Relaxed crystal structures

Ca3LaIr (P4/mmm), relaxed in r2SCAN:
{"group": "P4/mmm", "cell": {"a": 4.071, "c": 11.106}, "sites": [["Ir", "1a", 0, 0, 0], ["La", "1c", 0.5, 0.5, 0], ["Ca", "2g", 0, 0, 0.2527], ["Ca", "1d", 0.5, 0.5, 0.5]]}

Ca3LaIr (P4/mmm), relaxed in PBEsol:
{"group": "P4/mmm", "cell": {"a": 4.025, "c": 10.895}, "sites": [["Ir", "1a", 0, 0, 0], ["La", "1c", 0.5, 0.5, 0], ["Ca", "2g", 0, 0, 0.2543], ["Ca", "1d", 0.5, 0.5, 0.5]]}

Ba3LaIr (P4/mmm), relaxed in r2SCAN:
{"group": "P4/mmm", "cell": {"a": 4.198, "c": 13.337}, "sites": [["Ir", "1a", 0, 0, 0], ["La", "1c", 0.5, 0.5, 0], ["Ba", "2g", 0, 0, 0.2264], ["Ba", "1d", 0.5, 0.5, 0.5]]}

Ca3LaIr (P4/mmm), relaxed in r2SCAN:
{"group": "P4/mmm", "cell": {"a": 5.723, "c": 5.495}, "sites": [["Ir", "1a", 0, 0, 0], ["La", "1b", 0, 0, 0.5], ["Ca", "2f", 0, 0.5, 0], ["Ca", "1d", 0.5, 0.5, 0.5]]}

Ca3LaIr (Pm-3m), relaxed in r2SCAN:
{"group": "Pm-3m", "cell": {"a": 5.553}, "sites": [["Ir", "1a", 0, 0, 0], ["La", "1b", 0.5, 0.5, 0.5], ["Ca", "3d", 0.5, 0, 0]]}

Sr2LaMgIr (P4/mmm), relaxed in r2SCAN:
{"group": "P4/mmm", "cell": {"a": 4.12, "c": 10.276}, "sites": [["Ir", "1a", 0, 0, 0], ["La", "1c", 0.5, 0.5, 0], ["Sr", "2g", 0, 0, 0.2912], ["Mg", "1d", 0.5, 0.5, 0.5]]}

SrCa2LaIr (P4/mmm), relaxed in r2SCAN:
{"group": "P4/mmm", "cell": {"a": 4.096, "c": 11.609}, "sites": [["Ir", "1a", 0, 0, 0], ["La", "1c", 0.5, 0.5, 0], ["Ca", "2g", 0, 0, 0.2408], ["Sr", "1d", 0.5, 0.5, 0.5]]}

Ca3LaIr (Cmcm), relaxed in r2SCAN:
{"group": "Cmcm", "cell": {"a": 4.002, "b": 42.709, "c": 4.164}, "sites": [["Ir", "4c", 0, 0.4749, 0.25], ["La", "4c", 0, 0.0353, 0.25], ["Ca", "4c", 0, 0.405, 0.25], ["Ca", "4c", 0, 0.1574, 0.25], ["Ca", "4c", 0, 0.2808, 0.25]]}

Sr2CaLaIr (P4/mmm), relaxed in r2SCAN:
{"group": "P4/mmm", "cell": {"a": 4.115, "c": 11.904}, "sites": [["Ir", "1a", 0, 0, 0], ["La", "1c", 0.5, 0.5, 0], ["Sr", "2g", 0, 0, 0.2493], ["Ca", "1d", 0.5, 0.5, 0.5]]}

BaCa2LaIr (P4/mmm), relaxed in r2SCAN:
{"group": "P4/mmm", "cell": {"a": 4.106, "c": 11.994}, "sites": [["Ir", "1a", 0, 0, 0], ["La", "1c", 0.5, 0.5, 0], ["Ca", "2g", 0, 0, 0.2326], ["Ba", "1d", 0.5, 0.5, 0.5]]}

SrCa2LaIr (C2/m), relaxed in r2SCAN:
{"group": "C2/m", "cell": {"a": 12.455, "b": 9.225, "c": 8.675, "beta": 132.61}, "sites": [["Sr", "4i", 0.0497, 0, 0.3487], ["Ca", "8j", 0.2518, 0.197, 0.1915], ["La", "4i", 0.4524, 0, 0.7603], ["Ir", "4i", 0.2775, 0, 0.901]]}

SrCa2LaIr (P4/mmm), relaxed in r2SCAN:
{"group": "P4/mmm", "cell": {"a": 5.791, "c": 5.513}, "sites": [["Sr", "1a", 0, 0, 0], ["Ca", "2e", 0, 0.5, 0.5], ["La", "1c", 0.5, 0.5, 0], ["Ir", "1d", 0.5, 0.5, 0.5]]}

SrCa2LaIr (Cmcm), relaxed in r2SCAN:
{"group": "Cmcm", "cell": {"a": 11.633, "b": 12.057, "c": 5.64}, "sites": [["Sr", "4c", 0, 0.1296, 0.25], ["Ca", "8g", 0.2429, 0.3727, 0.25], ["La", "4c", 0, 0.6062, 0.25], ["Ir", "4c", 0, 0.3717, 0.25]]}
